Relaxed point defects in GaScO3 (Pnma)

Each is one defect in a periodic cell, named by the atoms that it adds and removes. Nearby atoms may have rearranged, and its site needn't be the most stable one. Unless it was free, the lattice is the bulk crystal's, which may come from another functional.

One interstitial H atom (Ga24HO72Sc24, charge +1), loosely relaxed in r2SCAN+rVV10:
121
Lattice="5.9401 -9.4867 0 5.9401 9.4867 0 0 0 12.4168" pbc="T T T"
H 3.211 0.501 0.13
O 6.541 -5.542 0.994
O 6.553 -2.382 0.994
O 3.627 0.744 1.004
O 0.578 0.797 0.999
O 6.508 0.794 1.005
O 6.534 3.947 0.996
O 6.551 7.132 0.997
O 3.76 -5.53 1.094
O 3.792 -2.362 1.115
O 9.712 -2.37 1.092
O 9.696 0.792 1.091
O 3.783 3.952 1.1
Sc 5.038 -7.111 1.174
Sc 5.059 -3.973 1.174
Sc 5.155 -0.862 1.199
Sc 10.985 -0.785 1.174
Sc 5.108 2.423 1.17
Sc 5.066 5.554 1.173
Ga 8.112 -5.529 1.978
Ga 2.18 -2.371 1.99
Ga 8.124 -2.375 1.997
Ga 8.098 0.792 1.982
Ga 8.107 3.958 1.997
Ga 2.042 0.793 2.103
O 8.094 -3.956 2.966
O 2.163 -0.8 2.994
O 8.072 -0.789 2.961
O 2.177 2.387 2.984
O 8.074 2.371 2.963
O 8.087 5.538 2.969
O 5.095 -0.776 3.248
O 5.084 2.354 3.232
O 5.117 5.535 3.249
O 5.12 -7.113 3.251
O 5.117 -3.949 3.251
O 11.059 -0.788 3.251
Ga 5.133 -5.529 4.242
Ga 5.128 -2.369 4.241
Ga 11.066 0.793 4.242
Ga 5.125 3.949 4.229
Ga 5.141 7.115 4.241
Ga 5.134 0.793 4.259
O 6.737 -5.529 5.125
Sc 8.023 -3.947 5.053
O 6.737 -2.363 5.111
Sc 2.084 -0.796 5.084
Sc 8.031 -0.788 5.052
O 0.806 0.795 5.098
O 6.74 0.792 5.121
Sc 2.085 2.384 5.08
Sc 8.028 2.374 5.053
O 6.733 3.946 5.102
Sc 8.018 5.531 5.057
O 6.738 7.115 5.131
O 3.564 -5.532 5.231
O 3.565 -2.371 5.235
O 9.509 -2.368 5.227
O 3.564 0.795 5.239
O 9.505 0.793 5.233
O 3.569 3.958 5.233
O 8.314 -3.947 7.197
O 2.375 -0.787 7.211
O 8.312 -0.786 7.197
O 2.374 2.379 7.209
O 8.31 2.375 7.201
O 8.309 5.539 7.203
O 5.138 -7.113 7.306
O 5.142 -3.955 7.314
O 5.139 -0.788 7.313
O 11.082 -0.784 7.307
O 5.14 2.379 7.308
O 5.146 5.548 7.325
Sc 3.849 -5.531 7.381
Sc 3.859 -2.375 7.376
Sc 9.793 -2.364 7.38
Sc 3.859 0.797 7.38
Sc 9.79 0.794 7.385
Sc 3.863 3.966 7.38
Ga 6.739 -7.106 8.188
Ga 6.749 -3.954 8.191
Ga 0.802 -0.787 8.19
Ga 6.748 -0.785 8.186
Ga 6.743 2.379 8.189
Ga 6.75 5.551 8.208
O 6.769 -5.533 9.184
O 6.76 -2.368 9.174
O 0.826 0.796 9.175
O 6.763 0.796 9.177
O 6.763 3.959 9.181
O 6.782 7.135 9.201
O 3.786 -5.533 9.466
O 3.784 -2.38 9.464
O 9.732 -2.362 9.464
O 3.807 0.798 9.458
O 9.739 0.795 9.471
O 3.799 3.969 9.466
Ga 3.797 -0.797 10.408
Ga 9.715 -0.787 10.449
Ga 3.775 2.388 10.425
Ga 9.702 2.377 10.448
Ga 3.786 -3.96 10.453
Ga 3.793 5.55 10.451
Sc 6.837 -2.377 11.239
Sc 0.828 0.813 11.231
Sc 6.819 0.793 11.247
Sc 6.829 3.969 11.245
Sc 6.84 -5.532 11.261
O 8.124 -3.952 11.336
O 8.108 -0.784 11.337
O 2.184 2.347 11.348
O 8.1 2.376 11.339
O 8.122 5.545 11.347
Sc 6.861 7.141 11.279
O 5.335 -7.103 11.442
O 5.355 -3.954 11.443
O 11.292 -0.789 11.44
O 2.237 -0.703 11.405
O 5.365 5.559 11.444
O 5.332 -0.784 11.463
O 5.326 2.369 11.457

One interstitial H atom (Ga24HO72Sc24, charge -1), loosely relaxed in r2SCAN+rVV10:
121
Lattice="5.9401 -9.4867 0 5.9401 9.4867 0 0 0 12.4168" pbc="T T T"
H 8.14 -0.788 0.893
O 6.556 -5.507 0.977
O 6.452 -2.427 0.973
O 0.64 0.794 0.974
O 6.453 0.845 0.974
O 6.556 3.927 0.977
O 6.58 7.114 0.973
O 3.775 -5.56 1.099
O 3.754 -2.371 1.091
O 9.822 -2.412 1.145
O 3.756 0.791 1.092
O 9.824 0.833 1.146
O 3.779 3.981 1.096
Sc 5.108 -7.102 1.197
Sc 5.039 -3.955 1.168
Sc 5.051 -0.791 1.16
Sc 11.031 -0.789 1.171
Sc 5.039 2.374 1.166
Sc 5.111 5.523 1.197
Ga 8.118 -2.178 1.883
Ga 8.12 0.601 1.885
Ga 8.118 -5.442 1.975
Ga 2.175 -2.39 1.997
Ga 2.176 0.817 1.996
Ga 8.113 3.86 1.981
O 8.082 -3.833 2.914
O 8.082 2.252 2.919
O 2.15 2.426 2.949
O 8.089 5.484 2.947
O 2.16 -0.786 2.964
O 8.109 -0.79 3.189
O 5.133 -7.107 3.282
O 5.11 -3.951 3.257
O 5.14 -0.788 3.254
O 11.084 -0.791 3.258
O 5.112 2.372 3.255
O 5.132 5.528 3.281
Ga 5.144 -5.523 4.249
Ga 5.151 -2.371 4.236
Ga 5.154 0.795 4.237
Ga 11.063 0.785 4.24
Ga 5.148 3.943 4.248
Ga 5.121 7.122 4.242
Sc 8.048 -3.922 4.983
Sc 2.085 -0.79 5.037
Sc 8.046 2.34 4.987
Sc 2.088 2.384 5.027
Sc 8.028 5.523 5.026
O 6.76 -5.509 5.106
O 0.807 0.797 5.105
O 6.762 3.929 5.107
O 6.746 7.11 5.105
O 3.566 -5.543 5.219
O 3.568 -2.371 5.216
O 6.709 -2.392 5.2
Sc 7.986 -0.791 5.156
O 3.569 0.792 5.215
O 6.711 0.81 5.201
O 3.569 3.962 5.217
O 9.516 -2.365 5.265
O 9.518 0.782 5.264
O 8.314 -3.95 7.18
O 2.38 -0.791 7.185
O 2.367 2.37 7.183
O 8.312 2.366 7.184
O 8.31 5.535 7.182
O 5.144 -7.106 7.286
O 5.125 -3.974 7.292
O 5.147 -0.791 7.325
O 8.329 -0.792 7.29
O 11.09 -0.791 7.307
O 5.125 2.39 7.293
O 5.147 5.523 7.288
Sc 3.83 -5.545 7.371
Sc 3.865 -2.376 7.361
Sc 9.804 -2.38 7.387
Sc 3.863 0.794 7.361
Sc 9.802 0.796 7.387
Sc 3.832 3.962 7.37
Ga 6.74 -7.116 8.179
Ga 6.741 -3.964 8.156
Ga 0.817 -0.79 8.182
Ga 6.738 2.379 8.159
Ga 6.746 5.532 8.18
Ga 6.741 -0.792 8.251
O 6.765 -5.536 9.16
O 6.719 -2.408 9.167
O 0.829 0.792 9.163
O 6.718 0.824 9.168
O 6.766 3.952 9.162
O 6.772 7.113 9.161
O 3.78 -2.376 9.442
O 3.779 0.792 9.441
O 3.785 -5.546 9.452
O 9.778 -2.397 9.456
O 9.776 0.814 9.456
O 3.785 3.961 9.451
Ga 3.773 -3.959 10.422
Ga 3.763 -0.792 10.421
Ga 9.731 -0.791 10.397
Ga 3.769 2.374 10.422
Ga 9.72 2.374 10.464
Ga 3.783 5.528 10.462
O 8.05 -0.791 11.089
Sc 6.825 -5.527 11.251
O 8.111 -3.941 11.325
Sc 6.798 -2.378 11.257
O 2.161 -0.79 11.298
Sc 0.881 0.795 11.252
Sc 6.796 0.794 11.259
O 2.169 2.375 11.306
O 8.109 2.357 11.328
Sc 6.826 3.944 11.252
O 8.111 5.528 11.306
Sc 6.824 7.109 11.251
O 5.356 -7.105 11.438
O 5.329 -3.97 11.417
O 5.318 -0.792 11.424
O 11.278 -0.792 11.424
O 5.328 2.388 11.415
O 5.358 5.522 11.437
